Relaxed structures from a DFT study of C on As's site in free-standing monolayer arsenene (buckled honeycomb)

They can include metastable forms and reference structures, such as a clean host or a free molecule. Learned potentials proposed many of the starting structures, and made any amorphous part.

A slab (As71C, charge +2, net moment 1 μB), relaxed in r2SCAN+rVV10:
72
Lattice="21.371 0 0 -10.6855 18.5078 0 0 0 17" pbc="T T F"
As 10.675 0 7.829
As 14.269 0.001 7.831
As 17.86 -0.002 7.795
As 0.139 0.078 7.8
As 3.425 0.077 7.814
As 1.782 2.924 7.824
As 5.395 3.114 7.765
As 8.912 3.095 7.803
As 12.47 3.092 7.808
As 16.026 3.098 7.805
As 19.541 3.118 7.764
As 0.028 6.149 7.776
As 3.538 6.144 7.778
As -3.568 6.178 7.8
As 7.134 6.174 7.8
As 10.689 6.174 7.818
As 14.249 6.176 7.818
As -5.339 9.258 7.806
As -1.764 9.256 7.816
As 1.788 9.261 7.823
As 5.336 9.254 7.819
As 8.91 9.256 7.807
As 12.471 9.254 7.819
As 10.694 12.329 7.808
As 14.25 12.329 7.807
As -3.556 12.359 7.822
As 0.006 12.351 7.839
As 3.575 12.352 7.843
As 7.132 12.361 7.827
As -1.779 15.436 7.838
As 1.791 15.439 7.849
As 5.36 15.438 7.842
As 12.471 15.359 7.773
As -5.348 15.461 7.79
As 8.925 15.466 7.794
As -3.604 18.502 7.793
C 1.78 1.025 8.237
As 5.282 1.076 9.147
As 19.654 1.078 9.145
As -0.021 4.05 9.136
As 3.58 4.042 9.139
As -7.189 16.464 9.144
As 10.759 16.472 9.146
As 8.859 1.03 9.189
As 12.465 1.028 9.207
As 16.071 1.033 9.192
As 7.137 4.118 9.198
As 10.683 4.098 9.203
As 14.241 4.101 9.203
As 17.79 4.122 9.197
As -1.767 7.161 9.174
As 1.779 7.175 9.184
As 5.324 7.156 9.178
As 8.895 7.192 9.2
As 12.462 7.186 9.21
As 16.029 7.195 9.199
As -3.563 10.275 9.194
As 0.001 10.273 9.215
As 3.561 10.272 9.219
As 7.125 10.273 9.199
As 10.677 10.269 9.203
As 14.252 10.269 9.201
As 12.467 13.331 9.203
As -5.365 13.388 9.185
As -1.786 13.365 9.224
As 1.782 13.363 9.231
As 5.352 13.368 9.231
As 8.931 13.391 9.19
As -3.584 16.457 9.204
As -0.006 16.451 9.233
As 3.573 16.452 9.236
As 7.152 16.463 9.209

A slab (As71C, charge +1), relaxed in r2SCAN+rVV10:
72
Lattice="21.371 0 0 -10.6855 18.5078 0 0 0 17" pbc="T T F"
As 0.137 0.079 7.827
As 3.423 0.079 7.825
As 1.78 2.924 7.821
As 5.396 3.113 7.777
As 8.912 3.09 7.816
As 12.466 3.084 7.823
As 16.02 3.09 7.82
As 19.536 3.113 7.78
As 0.027 6.137 7.784
As 3.534 6.137 7.784
As 7.134 6.17 7.807
As 10.687 6.168 7.828
As 14.246 6.168 7.829
As 17.798 6.169 7.809
As -1.768 9.246 7.819
As 1.781 9.25 7.825
As 5.329 9.246 7.82
As 8.906 9.253 7.809
As 12.466 9.252 7.824
As 16.026 9.252 7.809
As -0.003 12.339 7.838
As 3.564 12.339 7.84
As 10.687 12.33 7.81
As 14.244 12.329 7.808
As -3.562 12.355 7.823
As 7.123 12.356 7.826
As -1.785 15.427 7.838
As 1.781 15.428 7.848
As 5.346 15.427 7.842
As 12.465 15.363 7.779
As -5.356 15.464 7.793
As 8.917 15.464 7.797
As -3.603 18.499 7.798
As -0.013 18.5 7.837
As 3.575 18.5 7.84
As 7.164 18.499 7.803
C 1.78 1.028 8.243
As 5.289 1.079 9.146
As -0.017 4.045 9.14
As 3.579 4.044 9.138
As -7.193 16.471 9.145
As 10.755 16.471 9.147
As 8.863 1.036 9.186
As 12.465 1.034 9.202
As 16.068 1.036 9.19
As 19.643 1.079 9.15
As 7.145 4.127 9.196
As 10.689 4.11 9.201
As 14.243 4.11 9.202
As 17.787 4.128 9.2
As -1.767 7.16 9.171
As 1.781 7.173 9.18
As 5.328 7.16 9.17
As 8.902 7.204 9.192
As 12.466 7.198 9.203
As 16.03 7.204 9.193
As -3.566 10.279 9.184
As 0 10.273 9.205
As 3.561 10.273 9.206
As 7.127 10.278 9.185
As 10.679 10.28 9.192
As 14.253 10.28 9.191
As 12.466 13.339 9.195
As -5.369 13.396 9.175
As -1.788 13.369 9.211
As 1.78 13.364 9.214
As 5.348 13.368 9.215
As 8.93 13.396 9.179
As -3.584 16.462 9.194
As -0.008 16.453 9.221
As 3.568 16.453 9.223
As 7.145 16.462 9.199

A slab (As71C, charge +1), relaxed in r2SCAN+rVV10:
72
Lattice="21.371 0 0 -10.6855 18.5078 0 0 0 17" pbc="T T F"
As -7.11 12.351 7.439
As -8.895 15.496 7.445
As 10.631 18.433 7.403
As -3.532 6.15 7.548
As 10.644 6.145 7.538
As 14.242 6.152 7.484
As -5.333 9.248 7.457
As 12.45 9.245 7.454
As -3.555 12.372 7.519
As 10.675 12.362 7.5
As 12.444 3.066 7.566
As 16.04 3.063 7.558
As -1.754 9.25 7.559
As 8.87 9.234 7.571
As 0.017 12.342 7.58
As 3.573 12.341 7.627
As 7.117 12.335 7.601
As -1.761 15.436 7.598
As 1.792 15.437 7.626
As 5.35 15.44 7.636
As 8.885 15.424 7.575
As -5.296 15.488 7.574
As 3.576 18.498 7.63
As 17.871 0.015 7.654
As 2.202 1.026 7.732
As 8.841 3.048 7.655
As -1.673 3.104 7.722
As 7.042 6.102 7.716
As 1.797 9.231 7.688
As 5.325 9.226 7.669
As -0.05 18.5 7.656
As 0.087 6.149 7.768
As -3.64 18.497 7.76
As 3.498 6.104 7.924
As 5.123 3.049 7.996
C -7.101 18.463 8.428
As 14.242 10.285 8.809
As 12.507 13.408 8.816
As -7.161 16.572 8.848
As 10.675 4.115 8.949
As 14.245 4.126 8.901
As 12.464 7.201 8.853
As 16.015 7.204 8.856
As -3.589 10.289 8.868
As 10.712 10.286 8.868
As -5.379 13.372 8.879
As -1.786 13.358 8.935
As 8.934 13.361 8.941
As 10.72 16.469 8.875
As 12.463 1.044 8.982
As 19.728 1.002 9.006
As 16.051 1.055 8.995
As 17.788 4.116 8.959
As -1.813 7.212 8.974
As 8.911 7.178 8.966
As -0.021 10.303 8.975
As 3.57 10.307 9.035
As 7.139 10.283 8.987
As 1.778 13.37 8.983
As 5.359 13.373 8.997
As -3.539 16.397 9.031
As 0.003 16.439 9.01
As 3.569 16.455 9.018
As 7.153 16.453 9.004
As 8.874 1.032 9.079
As 7.127 4.051 9.128
As 5.352 7.222 9.13
As 5.138 0.862 9.177
As 1.745 7.278 9.198
As -0.16 4.22 9.307
As 1.795 2.74 9.55
As 3.713 4.275 9.597

A slab (As71C, charge +1, net moment 2 μB), relaxed in r2SCAN+rVV10:
72
Lattice="21.371 0 0 -10.6855 18.5078 0 0 0 17" pbc="T T F"
As 0.136 0.082 7.731
As 3.419 0.082 7.722
As 1.778 2.93 7.729
As 5.365 3.099 7.789
As 19.565 3.098 7.807
As 12.464 15.398 7.786
As -5.37 15.47 7.837
As -3.611 18.504 7.833
As 8.907 3.087 7.857
As 12.468 3.085 7.882
As 16.027 3.086 7.873
As 0.03 6.121 7.855
As 3.53 6.119 7.851
As 7.129 6.166 7.859
As 10.687 6.167 7.89
As 14.247 6.167 7.896
As 17.804 6.164 7.871
As -1.772 9.236 7.88
As 1.782 9.233 7.883
As 5.334 9.237 7.878
As 16.025 9.25 7.878
As 8.909 9.251 7.875
As 12.467 9.253 7.889
As -3.569 12.349 7.872
As -0.001 12.329 7.881
As 3.568 12.33 7.885
As 10.688 12.336 7.859
As 14.244 12.335 7.855
As 7.133 12.352 7.88
As -1.79 15.424 7.869
As 1.784 15.421 7.882
As 5.356 15.426 7.884
As 8.932 15.473 7.853
As -0.012 18.504 7.873
As 3.578 18.504 7.883
As 7.173 18.503 7.853
C 1.776 1.041 8.265
As 8.855 1.036 9.228
As 16.068 1.036 9.245
As 5.238 1.06 9.156
As 19.689 1.059 9.175
As 0.028 4.017 9.18
As 3.532 4.012 9.173
As 7.11 4.114 9.227
As 17.814 4.116 9.245
As -1.764 7.165 9.244
As 5.321 7.161 9.238
As -5.373 13.417 9.23
As 8.931 13.416 9.241
As 12.464 13.394 9.226
As -7.207 16.539 9.159
As -3.59 16.474 9.232
As 10.767 16.539 9.171
As 12.461 1.034 9.256
As 10.674 4.114 9.262
As 14.246 4.115 9.271
As 1.779 7.174 9.255
As 8.891 7.208 9.261
As 12.461 7.211 9.278
As 16.031 7.21 9.269
As -3.566 10.293 9.254
As -0.002 10.281 9.265
As 3.558 10.28 9.266
As 7.122 10.29 9.255
As 10.677 10.304 9.261
As 14.248 10.305 9.261
As -1.79 13.381 9.256
As 1.777 13.373 9.262
As 5.346 13.379 9.267
As -0.013 16.46 9.255
As 3.565 16.46 9.265
As 7.146 16.474 9.253

A slab (As71C, net moment 1 μB), relaxed in r2SCAN+rVV10:
72
Lattice="21.371 0 0 -10.6855 18.5078 0 0 0 17" pbc="T T F"
As 0.138 0.081 7.712
As 3.42 0.08 7.705
As 1.779 2.927 7.714
As 5.365 3.103 7.77
As 8.905 3.091 7.83
As 12.467 3.087 7.849
As 16.028 3.09 7.841
As 19.566 3.102 7.782
As 3.528 6.131 7.846
As 7.124 6.175 7.847
As 12.465 15.395 7.788
As -5.366 15.472 7.84
As 8.926 15.473 7.849
As -3.616 18.503 7.824
As 7.177 18.503 7.837
As 0.031 6.13 7.851
As -3.563 6.174 7.856
As 10.684 6.175 7.865
As 14.249 6.174 7.869
As -1.767 9.248 7.901
As 1.78 9.249 7.913
As 5.328 9.249 7.898
As -5.342 9.258 7.879
As 8.902 9.26 7.876
As 12.466 9.26 7.881
As -0.001 12.338 7.926
As 3.562 12.339 7.927
As 10.686 12.339 7.864
As 14.245 12.338 7.862
As -3.564 12.356 7.896
As 7.125 12.357 7.9
As -1.788 15.426 7.892
As 1.781 15.422 7.911
As 5.351 15.427 7.9
As -0.015 18.501 7.866
As 3.578 18.501 7.872
C 1.78 1.03 8.245
As 5.236 1.059 9.131
As 19.697 1.059 9.143
As 0.028 4.005 9.15
As 3.535 4.005 9.143
As -7.202 16.536 9.145
As 8.854 1.038 9.201
As 12.464 1.036 9.225
As 16.076 1.038 9.212
As 7.116 4.107 9.194
As 10.68 4.106 9.218
As 14.249 4.107 9.224
As 17.816 4.108 9.206
As -1.763 7.151 9.233
As 1.781 7.163 9.249
As 5.324 7.15 9.227
As 8.897 7.195 9.235
As 12.465 7.197 9.243
As 16.034 7.197 9.241
As 10.682 10.29 9.247
As 14.25 10.291 9.247
As -5.374 13.412 9.23
As 8.935 13.411 9.235
As 12.466 13.381 9.219
As -3.591 16.475 9.228
As 7.152 16.474 9.239
As 10.765 16.535 9.15
As -3.567 10.282 9.259
As -0.001 10.272 9.289
As 3.562 10.272 9.288
As 7.128 10.281 9.258
As -1.793 13.379 9.279
As 1.78 13.373 9.295
As 5.353 13.377 9.284
As -0.012 16.464 9.262
As 3.571 16.464 9.267

A slab (As71C, charge +1), relaxed in HSE06:
72
Lattice="21.3954 0 0 -10.6977 18.5289 0 0 0 17" pbc="T T F"
As 5.397 3.118 7.745
As 19.563 3.118 7.742
As 0.143 0.081 7.805
As 3.423 0.081 7.808
As 1.783 2.924 7.812
As 8.916 3.09 7.76
As 12.48 3.082 7.751
As 16.044 3.09 7.757
As 0.033 6.148 7.79
As 3.532 6.148 7.79
As -3.568 6.181 7.771
As 7.133 6.181 7.772
As 10.694 6.177 7.754
As 14.266 6.178 7.754
As -5.342 9.27 7.774
As -1.761 9.262 7.836
As 5.326 9.262 7.835
As 8.907 9.27 7.773
As 12.48 9.269 7.764
As -7.131 12.349 7.781
As 10.697 12.349 7.779
As -3.558 12.372 7.835
As 7.123 12.372 7.831
As 12.481 15.382 7.752
As -5.36 15.482 7.788
As 8.925 15.482 7.783
As -3.61 18.514 7.778
As -0.015 18.51 7.811
As 3.579 18.51 7.809
As 7.175 18.514 7.772
As 1.782 9.264 7.87
As 0.001 12.352 7.888
As 3.563 12.352 7.886
As -1.785 15.438 7.857
As 1.782 15.435 7.874
As 5.349 15.438 7.851
C 1.783 1.03 8.222
As 8.875 1.045 9.143
As 16.086 1.045 9.138
As 5.296 1.084 9.116
As 19.664 1.084 9.111
As -0.024 4.042 9.12
As 3.588 4.042 9.122
As 7.159 4.131 9.148
As 10.705 4.117 9.122
As 14.257 4.117 9.12
As 17.801 4.13 9.144
As 8.92 7.208 9.135
As 12.48 7.203 9.122
As 16.04 7.208 9.134
As 10.696 10.287 9.141
As 14.264 10.287 9.142
As -7.207 16.49 9.123
As 10.771 16.491 9.12
As 12.481 1.045 9.15
As -1.778 7.16 9.16
As 1.782 7.172 9.198
As 5.342 7.161 9.161
As -3.581 10.286 9.178
As -0.005 10.28 9.244
As 3.571 10.28 9.243
As 7.146 10.286 9.176
As -5.383 13.411 9.163
As -1.798 13.387 9.239
As 5.363 13.388 9.234
As 8.948 13.412 9.159
As 12.48 13.353 9.16
As -3.593 16.488 9.188
As -0.009 16.484 9.224
As 3.575 16.484 9.221
As 7.158 16.488 9.182
As 1.783 13.385 9.258

A slab (As71C, net moment 1 μB), relaxed in HSE06:
72
Lattice="21.3954 0 0 -10.6977 18.5289 0 0 0 17" pbc="T T F"
As 0.141 0.082 7.721
As 3.425 0.082 7.723
As 1.783 2.926 7.724
As 5.375 3.103 7.801
As 19.586 3.103 7.797
As 12.481 15.411 7.794
As 8.916 3.092 7.878
As 12.48 3.089 7.894
As 16.044 3.092 7.874
As 0.031 6.131 7.853
As 3.535 6.131 7.855
As 7.135 6.175 7.874
As 10.697 6.175 7.902
As 14.263 6.175 7.9
As 17.825 6.175 7.87
As -5.35 9.263 7.885
As -1.771 9.253 7.894
As 1.783 9.254 7.901
As 5.337 9.252 7.896
As 8.915 9.263 7.887
As 12.48 9.264 7.896
As 10.7 12.35 7.867
As 14.261 12.35 7.867
As -3.57 12.37 7.895
As -0.002 12.352 7.914
As 3.567 12.352 7.914
As 7.136 12.369 7.895
As -1.791 15.447 7.905
As 1.783 15.444 7.918
As 5.357 15.447 7.904
As -5.372 15.492 7.855
As 8.938 15.491 7.853
As -3.62 18.525 7.86
As -0.017 18.525 7.904
As 3.581 18.525 7.902
As 7.186 18.525 7.856
C 1.783 1.03 8.254
As 10.778 16.554 9.15
As 8.863 1.035 9.238
As 16.098 1.035 9.235
As 5.235 1.057 9.155
As 19.725 1.057 9.151
As 0.032 4.007 9.151
As 3.533 4.007 9.154
As 7.12 4.112 9.227
As 17.841 4.112 9.223
As -1.762 7.159 9.23
As 1.782 7.172 9.242
As 5.327 7.16 9.232
As -3.569 10.292 9.25
As -5.379 13.424 9.229
As 8.945 13.424 9.229
As 12.48 13.394 9.218
As -3.596 16.487 9.245
As 7.162 16.487 9.243
As -7.213 16.553 9.151
As 12.481 1.033 9.26
As 10.693 4.111 9.26
As 14.269 4.111 9.257
As 8.905 7.206 9.255
As 12.481 7.207 9.266
As 16.056 7.206 9.252
As 0 10.283 9.269
As 3.565 10.283 9.27
As 7.134 10.293 9.251
As 10.693 10.302 9.251
As 14.268 10.302 9.25
As -1.793 13.387 9.271
As 1.783 13.381 9.279
As 5.358 13.388 9.271
As -0.01 16.474 9.276
As 3.576 16.474 9.275

A slab (As71C, charge -1), relaxed in r2SCAN+rVV10:
72
Lattice="21.371 0 0 -10.6855 18.5078 0 0 0 17" pbc="T T F"
As 0.165 0.091 7.607
As 3.396 0.092 7.605
As 1.781 2.9 7.609
As 5.367 3.103 7.785
As 19.566 3.101 7.783
As 12.465 15.389 7.807
As 7.069 0.004 7.859
As 10.674 0.004 7.938
As 14.257 0.004 7.939
As 17.862 0.004 7.861
As 8.91 3.095 7.929
As 16.022 3.094 7.929
As 0.021 6.123 7.877
As 3.541 6.123 7.879
As 7.131 6.176 7.945
As 17.801 6.176 7.941
As 1.781 9.242 7.941
As -1.793 15.428 7.926
As 1.781 15.427 7.941
As 5.354 15.427 7.93
As -5.378 15.467 7.877
As 8.938 15.466 7.882
As 12.466 3.094 7.977
As 10.686 6.174 8.017
As 14.245 6.174 8.015
As -1.781 9.246 7.963
As 5.342 9.246 7.967
As 8.91 9.254 8.006
As 12.465 9.255 8.03
As 16.021 9.253 8.001
As -3.574 12.347 7.963
As -0.005 12.336 7.952
As 3.567 12.335 7.955
As 7.134 12.346 7.969
As 10.688 12.33 7.962
As 14.243 12.33 7.958
C 1.78 1.03 8.095
As 5.2 1.046 9.12
As 19.731 1.047 9.121
As 0.052 3.979 9.131
As 3.51 3.98 9.134
As -7.211 16.568 9.14
As 10.772 16.567 9.143
As 8.835 1.024 9.267
As 12.465 1.02 9.315
As 16.096 1.024 9.268
As 7.083 4.087 9.258
As 10.669 4.093 9.347
As 14.263 4.093 9.346
As 17.85 4.088 9.255
As -1.743 7.141 9.287
As 5.304 7.141 9.291
As 1.78 7.151 9.265
As -3.554 10.289 9.341
As 0.005 10.274 9.317
As 3.554 10.273 9.319
As 7.115 10.289 9.347
As -5.373 13.434 9.294
As -1.787 13.381 9.312
As 1.78 13.371 9.312
As 5.347 13.381 9.316
As 8.934 13.433 9.299
As 12.467 13.414 9.284
As -3.599 16.479 9.252
As -0.013 16.455 9.298
As 3.573 16.455 9.3
As 7.16 16.479 9.256
As 8.881 7.189 9.363
As 12.467 7.195 9.395
As 16.052 7.19 9.36
As 10.678 10.304 9.375
As 14.255 10.305 9.372

A slab (As71C, charge -1, net moment 2 μB), relaxed in r2SCAN+rVV10:
72
Lattice="21.371 0 0 -10.6855 18.5078 0 0 0 17" pbc="T T F"
As 0.127 0.08 7.717
As 3.434 0.085 7.709
As 1.785 2.938 7.708
As 5.366 3.101 7.808
As 12.467 3.097 7.848
As 19.564 3.099 7.807
As 0.035 6.126 7.85
As 12.463 15.401 7.813
As -5.369 15.487 7.848
As 7.066 -0.001 7.855
As 14.277 0 7.866
As 8.898 3.09 7.869
As 16.032 3.09 7.863
As 3.529 6.127 7.857
As 7.12 6.167 7.871
As 10.689 6.178 7.882
As 14.242 6.18 7.883
As 17.808 6.166 7.867
As -1.757 9.239 7.866
As 1.784 9.239 7.901
As 5.316 9.235 7.876
As 8.913 9.257 7.852
As 12.468 9.253 7.887
As 16.015 9.253 7.853
As 0.001 12.343 7.917
As 3.56 12.342 7.922
As 10.689 12.346 7.867
As 14.24 12.346 7.868
As -3.568 12.373 7.862
As 7.133 12.372 7.865
As -1.795 15.442 7.898
As 1.78 15.428 7.922
As 5.359 15.439 7.898
As 8.932 15.491 7.856
As -0.035 18.504 7.873
As 7.188 18.505 7.856
C 1.781 1.034 8.241
As 5.216 1.048 9.156
As 8.865 1.029 9.23
As 12.47 1.04 9.207
As 16.062 1.032 9.224
As 19.713 1.046 9.159
As 0.046 3.999 9.15
As 3.514 3.995 9.156
As 7.113 4.11 9.228
As 10.69 4.103 9.234
As 14.242 4.099 9.234
As 17.818 4.109 9.225
As -1.759 7.168 9.222
As 5.317 7.168 9.232
As 8.896 7.212 9.235
As 16.034 7.212 9.237
As -3.565 10.288 9.204
As 7.131 10.289 9.209
As 10.667 10.291 9.238
As 14.261 10.288 9.24
As -5.361 13.407 9.22
As 8.921 13.403 9.225
As 12.465 13.383 9.23
As -3.594 16.475 9.249
As -7.199 16.558 9.153
As 10.759 16.558 9.161
As 1.78 7.164 9.252
As 12.466 7.202 9.264
As -0.011 10.266 9.264
As 3.569 10.264 9.271
As -1.804 13.372 9.261
As 1.78 13.371 9.292
As 5.366 13.375 9.263
As -0.018 16.475 9.268
As 3.578 16.476 9.263
As 7.156 16.476 9.253

A slab (As71C, charge -1), relaxed in HSE06:
72
Lattice="21.3954 0 0 -10.6977 18.5289 0 0 0 17" pbc="T T F"
As 0.168 0.094 7.614
As 3.398 0.094 7.614
As 1.784 2.897 7.62
As 5.372 3.106 7.798
As 19.588 3.105 7.796
As 12.48 15.411 7.807
As 7.075 0.005 7.872
As 10.684 0.005 7.95
As 14.275 0.005 7.949
As 17.885 0.005 7.871
As 8.92 3.097 7.941
As 16.041 3.097 7.939
As 0.024 6.127 7.881
As 3.542 6.127 7.883
As 7.139 6.179 7.949
As 17.821 6.179 7.946
As 1.783 9.251 7.94
As -1.796 15.447 7.932
As 1.783 15.446 7.945
As 5.361 15.447 7.932
As -5.383 15.486 7.88
As 8.948 15.486 7.88
As 12.48 3.097 7.985
As 10.698 6.179 8.018
As 14.262 6.179 8.017
As -1.782 9.252 7.961
As 5.348 9.252 7.963
As 8.921 9.262 7.998
As 12.48 9.266 8.023
As 16.04 9.262 7.996
As -0.005 12.35 7.95
As 3.571 12.35 7.951
As 10.701 12.345 7.954
As 14.26 12.345 7.953
As -3.577 12.361 7.961
As 7.143 12.361 7.962
C 1.782 1.03 8.102
As 5.203 1.046 9.127
As 19.757 1.047 9.126
As 0.055 3.985 9.134
As 3.51 3.985 9.137
As -7.218 16.589 9.137
As 10.783 16.588 9.137
As 8.846 1.024 9.274
As 12.48 1.022 9.319
As 16.115 1.025 9.273
As 7.092 4.093 9.263
As 10.682 4.099 9.349
As 14.279 4.099 9.348
As 17.869 4.093 9.261
As -1.744 7.149 9.283
As 5.309 7.149 9.286
As 1.782 7.161 9.263
As -3.559 10.299 9.331
As 0.006 10.285 9.309
As 3.559 10.285 9.31
As 7.124 10.299 9.334
As -5.378 13.446 9.285
As -1.789 13.394 9.306
As 1.782 13.384 9.304
As 5.354 13.395 9.307
As 8.943 13.447 9.286
As 12.481 13.43 9.273
As -3.605 16.495 9.255
As -0.012 16.471 9.3
As 3.578 16.472 9.3
As 7.17 16.495 9.255
As 8.892 7.2 9.356
As 12.48 7.205 9.386
As 16.069 7.2 9.354
As 10.69 10.316 9.36
As 14.271 10.316 9.359

A slab (As71C, charge -2, net moment 1 μB), relaxed in r2SCAN+rVV10:
72
Lattice="21.371 0 0 -10.6855 18.5078 0 0 0 17" pbc="T T F"
As 0.166 0.096 7.634
As 3.411 0.121 7.602
As 1.81 2.895 7.599
As 5.351 3.093 7.799
As 19.558 3.1 7.772
As 0.022 6.129 7.836
As 12.46 15.393 7.785
As -5.372 15.466 7.842
As 7.068 0.014 7.885
As 14.253 0.038 7.94
As 17.865 0.011 7.879
As 8.907 3.089 7.939
As 16 3.084 7.936
As 3.545 6.12 7.89
As 7.125 6.177 7.945
As 17.79 6.177 7.924
As -1.786 9.275 7.944
As 1.784 9.25 7.936
As -3.551 12.33 7.947
As -0.023 12.329 7.936
As 3.566 12.335 7.928
As 14.24 12.325 7.935
As -1.787 15.432 7.933
As 1.776 15.432 7.923
As 5.357 15.433 7.903
As 8.941 15.469 7.889
As 10.673 0.008 7.975
As 12.483 3.082 7.992
As 10.686 6.175 8.012
As 14.247 6.175 8.036
As 5.342 9.244 7.987
As 8.907 9.276 8.005
As 12.467 9.258 8.044
As 16.02 9.254 8.019
As 7.158 12.329 7.955
As 10.667 12.321 7.953
C 1.788 1.036 8.097
As 19.724 1.061 9.133
As 0.044 4.003 9.098
As -7.199 16.55 9.106
As 10.777 16.559 9.143
As 5.196 1.053 9.15
As 3.504 3.977 9.151
As 17.861 4.101 9.244
As 1.767 7.153 9.246
As -3.609 16.469 9.245
As 8.829 1.03 9.291
As 12.483 1.027 9.337
As 16.084 1.031 9.282
As 7.089 4.095 9.26
As 10.659 4.105 9.346
As -1.738 7.126 9.25
As 5.302 7.135 9.3
As -3.534 10.301 9.341
As -0.007 10.282 9.306
As 3.549 10.286 9.312
As -5.385 13.445 9.257
As -1.787 13.367 9.306
As 1.796 13.38 9.287
As 5.337 13.391 9.281
As 8.931 13.421 9.298
As 12.48 13.424 9.259
As -0.005 16.445 9.305
As 3.576 16.443 9.273
As 7.153 16.475 9.252
As 14.263 4.079 9.367
As 8.882 7.181 9.353
As 12.46 7.195 9.401
As 16.06 7.188 9.366
As 7.128 10.302 9.352
As 10.662 10.317 9.38
As 14.253 10.317 9.372

A slab (As71C, charge +1), relaxed in rev-vdW-DF2:
72
Lattice="21.5585 0 0 -10.7793 18.6702 0 0 0 17" pbc="T T F"
As 5.448 3.146 7.733
As 19.703 3.145 7.737
As 12.575 15.49 7.733
As 0.14 0.081 7.769
As 3.452 0.081 7.767
As 1.796 2.949 7.769
As 8.99 3.117 7.78
As 12.576 3.109 7.788
As 16.161 3.116 7.784
As 0.029 6.196 7.77
As 3.563 6.197 7.769
As 7.194 6.228 7.783
As 10.779 6.224 7.794
As 14.372 6.223 7.795
As 17.957 6.228 7.785
As -5.387 9.336 7.79
As -1.777 9.331 7.826
As 1.796 9.336 7.846
As 5.37 9.332 7.827
As 8.979 9.336 7.791
As 12.575 9.335 7.795
As 10.779 12.437 7.783
As 14.372 12.437 7.782
As -3.586 12.464 7.824
As 7.179 12.464 7.827
As -5.398 15.597 7.764
As -1.795 15.557 7.84
As 5.388 15.557 7.844
As 8.99 15.597 7.768
As -3.631 18.658 7.764
As -0.012 18.655 7.821
As 3.606 18.655 7.823
As 7.224 18.658 7.769
As 0 12.446 7.867
As 3.593 12.446 7.869
As 1.797 15.558 7.866
C 1.796 1.037 8.191
As 5.333 1.093 9.122
As 19.819 1.092 9.126
As -0.019 4.071 9.126
As 3.613 4.071 9.125
As -7.263 16.617 9.122
As 10.856 16.617 9.124
As 8.937 1.048 9.178
As 12.575 1.047 9.201
As 16.214 1.048 9.182
As 10.783 4.145 9.187
As 14.367 4.146 9.189
As 7.209 4.161 9.185
As 17.942 4.162 9.189
As -1.784 7.215 9.185
As 1.796 7.227 9.202
As 5.377 7.214 9.184
As 8.982 7.265 9.19
As 12.575 7.26 9.193
As 16.169 7.265 9.191
As -3.603 10.367 9.205
As 7.195 10.367 9.207
As 10.775 10.37 9.19
As 14.376 10.37 9.189
As -5.423 13.518 9.18
As 9.016 13.518 9.183
As 12.576 13.458 9.186
As -3.622 16.612 9.196
As -0.011 16.604 9.248
As 7.214 16.612 9.201
As -0.003 10.359 9.253
As 3.595 10.359 9.254
As -1.81 13.489 9.25
As 1.796 13.484 9.267
As 5.402 13.489 9.253
As 3.603 16.604 9.251

A slab (As71C, net moment 1 μB), relaxed in rev-vdW-DF2:
72
Lattice="21.5585 0 0 -10.7793 18.6702 0 0 0 17" pbc="T T F"
As 0.143 0.081 7.685
As 3.45 0.082 7.683
As 1.796 2.947 7.689
As 5.422 3.132 7.778
As 19.729 3.132 7.78
As 12.575 15.519 7.783
As -5.412 15.606 7.846
As 9.005 15.606 7.849
As -3.646 18.664 7.84
As 7.239 18.664 7.844
As 8.986 3.115 7.862
As 12.576 3.113 7.882
As 16.166 3.115 7.865
As 0.031 6.181 7.851
As 3.562 6.18 7.851
As 7.19 6.226 7.869
As 10.778 6.224 7.897
As 14.374 6.224 7.898
As 17.961 6.226 7.871
As -5.39 9.335 7.894
As -1.784 9.325 7.906
As 1.797 9.326 7.912
As 5.377 9.325 7.906
As 8.983 9.336 7.893
As 12.576 9.337 7.903
As -0.002 12.445 7.925
As 3.595 12.445 7.926
As 10.78 12.442 7.875
As 14.371 12.442 7.874
As -3.596 12.462 7.904
As 7.189 12.463 7.905
As -1.804 15.561 7.903
As 1.797 15.559 7.92
As 5.398 15.562 7.905
As -0.015 18.664 7.892
As 3.609 18.664 7.894
C 1.796 1.036 8.185
As 5.273 1.069 9.156
As 19.88 1.069 9.158
As 0.03 4.03 9.163
As 3.564 4.029 9.162
As 7.175 4.141 9.241
As 17.976 4.141 9.244
As 12.576 13.499 9.25
As -7.273 16.683 9.16
As 10.866 16.683 9.162
As 8.928 1.042 9.25
As 12.576 1.041 9.276
As 16.224 1.042 9.253
As 10.774 4.139 9.276
As 14.377 4.139 9.277
As -1.774 7.209 9.263
As 1.797 7.221 9.272
As 5.367 7.209 9.262
As 8.973 7.259 9.283
As 12.576 7.259 9.293
As 16.178 7.259 9.284
As -3.596 10.371 9.289
As 0.001 10.36 9.311
As 3.593 10.36 9.311
As 7.189 10.37 9.29
As 10.775 10.381 9.287
As 14.377 10.381 9.287
As -5.422 13.53 9.261
As -1.807 13.492 9.307
As 1.796 13.485 9.317
As 5.4 13.492 9.308
As 9.015 13.53 9.263
As -3.626 16.616 9.262
As -0.011 16.603 9.3
As 3.604 16.602 9.302
As 7.219 16.616 9.265
